Relaxed point defects in Cu2O (Pn-3m)

Each is one defect in a periodic cell, named by the atoms that it adds and removes. Nearby atoms may have rearranged, and its site needn't be the most stable one. Unless it was free, the lattice is the bulk crystal's, which may come from another functional.

One O vacancy (Cu48O23), relaxed in r2SCAN:
71
Lattice="-4.2457 -4.2457 8.4914 8.4914 0 8.4914 -8.4914 4.2457 4.2457" pbc="T T T"
Cu -2.082 0.004 2.117
O -1.084 -1.075 3.221
Cu 0.007 0.01 4.223
Cu -2.139 -2.137 4.287
Cu -4.224 0.025 4.27
Cu -6.368 2.177 4.251
O -3.148 1.098 5.344
O 1.064 1.063 5.293
Cu -4.29 2.197 6.334
Cu -0.044 -2.159 6.441
Cu -4.243 -2.132 6.413
Cu -6.374 0.046 6.363
Cu -2.159 -0.046 6.441
Cu 2.123 -0.007 6.353
Cu -8.486 2.177 6.369
O -5.438 3.299 7.299
O 3.178 -1.068 7.425
O -5.321 -1.032 7.416
O -1.194 -1.195 7.543
Cu -6.403 2.197 8.447
Cu -6.324 -2.132 8.494
Cu 2.108 -2.124 8.487
Cu -0.09 -0.063 8.522
Cu -8.467 0.025 8.513
Cu -4.234 -0.028 8.503
Cu 4.263 -0.015 8.477
Cu -2.125 2.108 8.484
Cu 2.101 2.119 8.482
Cu -4.05 -4.054 8.688
Cu -2.319 -2.317 8.685
O 5.342 1.042 9.533
O 1.001 1.059 9.541
O -3.183 1.049 9.555
O -7.393 1.098 9.589
Cu -2.316 -4.049 10.422
Cu -4.052 -2.317 10.418
Cu -8.45 -2.137 10.598
Cu -0.039 -2.134 10.603
Cu -6.296 -0.046 10.578
Cu -2.135 -0.037 10.603
Cu 2.102 0.007 10.609
Cu -4.253 2.108 10.613
Cu -10.62 0.004 10.656
Cu 0.023 2.181 10.67
O -5.195 -1.195 11.543
O -9.516 -1.075 11.653
O -1.048 -1.047 11.689
O 3.189 -1.048 11.689
O -0.933 3.304 11.804
Cu -4.215 -0.063 12.647
Cu -0.062 -4.24 12.675
Cu -6.296 -2.159 12.693
Cu -2.134 -2.134 12.698
Cu 2.121 -2.146 12.745
Cu -8.514 0.01 12.744
Cu 0.003 0.035 12.74
Cu -2.067 2.181 12.76
O -3.196 1.059 13.738
O 1.059 -3.253 13.796
O -7.444 1.063 13.801
O 1.058 1.114 13.795
Cu -4.251 -2.124 14.845
Cu -2.128 0.007 14.839
Cu -4.256 2.119 14.838
Cu 2.18 -4.24 14.917
Cu 0.008 -2.146 14.858
Cu -6.384 -0.007 14.86
O -5.313 -1.068 15.915
O -1.048 -1.048 15.926
Cu -4.261 -0.015 17
O -3.204 1.042 18.079
